Relaxed point defects in HfSnO4 (P2/c)

Each is one defect in a periodic cell, named by the atoms that it adds and removes. Nearby atoms may have rearranged, and its site needn't be the most stable one. Unless it was free, the lattice is the bulk crystal's, which may come from another functional.

Hf in place of one O atom (Hf17O63Sn16, charge -1, atomic moments summing to 0.8 μB), loosely relaxed in r2SCAN:
96
Lattice="9.6566 -5.7399 0.1109 -9.6566 -5.7399 -0.1109 -0.0835 -5.7399 -10.4696" pbc="T T T"
O -1.378 -15.001 -10.087
O -5.946 -12.137 -10.099
O -1.127 -12.095 -10.059
O -6.276 -9.283 -10.103
O 3.441 -9.271 -10.056
O -1.426 -9.224 -10.093
O -1.186 -6.399 -10.119
O 3.628 -12.157 -9.994
Hf 0.02 -16.317 -9.345
Hf -4.853 -10.489 -9.269
Sn -2.416 -13.414 -9.17
Hf -0.036 -10.431 -9.233
Sn 2.4 -7.684 -9.153
Sn -2.528 -7.627 -9.201
Sn 2.286 -13.425 -9.075
Hf 4.705 -10.553 -9.089
O 1.008 -14.879 -8.348
O -3.7 -12.089 -8.345
O 1.069 -11.986 -8.288
O -3.611 -9.205 -8.304
O 5.953 -9.17 -8.294
O 1.163 -6.379 -8.307
O 1.265 -9.202 -8.229
O 5.828 -12.087 -8.135
O -5.806 -10.95 -7.555
O -0.891 -5.223 -7.637
O -1.254 -13.525 -7.473
O -1.158 -10.686 -7.514
O -6.277 -8.098 -7.504
O -1.45 -7.912 -7.473
O 3.631 -10.892 -7.364
O 3.524 -8.012 -7.419
Hf -0.062 -12.157 -6.55
Sn -2.5 -9.507 -6.581
Hf -0.042 -6.755 -6.591
Sn 6.844 -9.779 -6.473
Sn 2.397 -9.511 -6.512
Hf -5.035 -6.839 -6.541
Hf 4.891 -6.765 -6.54
Sn -7.108 -9.964 -6.43
Hf -0.066 -3.609 -6.447
O -3.751 -10.862 -5.71
O -3.617 -8.012 -5.652
O 1.153 -13.495 -5.641
O 1.029 -10.663 -5.599
O 1.366 -7.861 -5.636
O 5.621 -11.026 -5.492
O 6.074 -7.973 -5.487
O -1.363 -9.201 -4.865
O -1.193 -11.965 -4.819
O -6.059 -9.169 -4.817
O 3.506 -9.209 -4.789
O -6.104 -6.367 -4.84
O -1.147 -6.409 -4.821
O 3.666 -6.273 -4.845
O -1.065 -3.323 -4.588
Hf -4.785 -10.513 -3.966
Sn -7.357 -7.685 -4.023
Hf -0.079 -10.435 -3.862
Sn -2.468 -7.655 -3.937
Sn 2.45 -7.647 -3.904
Hf 4.722 -10.519 -3.791
Sn 7.259 -7.646 -3.845
Hf -0.016 -4.895 -3.849
O 0.994 -12.116 -3.068
O -3.803 -6.391 -3.073
O 6.137 -9.28 -2.986
O -3.525 -9.246 -3.017
O 1.329 -9.221 -3.008
O 1.142 -6.393 -3.003
O 5.905 -6.386 -2.965
O 1.32 -3.543 -3.008
O -6.2 -7.981 -2.272
O -1.118 -10.875 -2.156
O -1.292 -8.045 -2.239
O 3.553 -8.021 -2.193
O -5.964 -5.168 -2.198
O -1.176 -5.186 -2.182
O 3.742 -5.149 -2.157
O -1.402 -2.233 -2.158
Hf -4.835 -6.797 -1.353
Sn -2.449 -3.848 -1.351
Sn -2.427 -9.59 -1.299
Sn 2.426 -9.56 -1.286
Hf -0.013 -6.774 -1.29
Sn 2.427 -3.851 -1.309
Hf 0.001 -1.074 -1.343
Hf 4.819 -6.737 -1.239
O 1.18 -10.963 -0.535
O -3.459 -7.981 -0.455
O -3.734 -5.159 -0.5
O 1.097 -5.133 -0.47
O 1.33 -8.004 -0.406
O 1.295 -2.318 -0.371
O 6.077 -8.031 -0.308
O 5.912 -5.157 -0.332
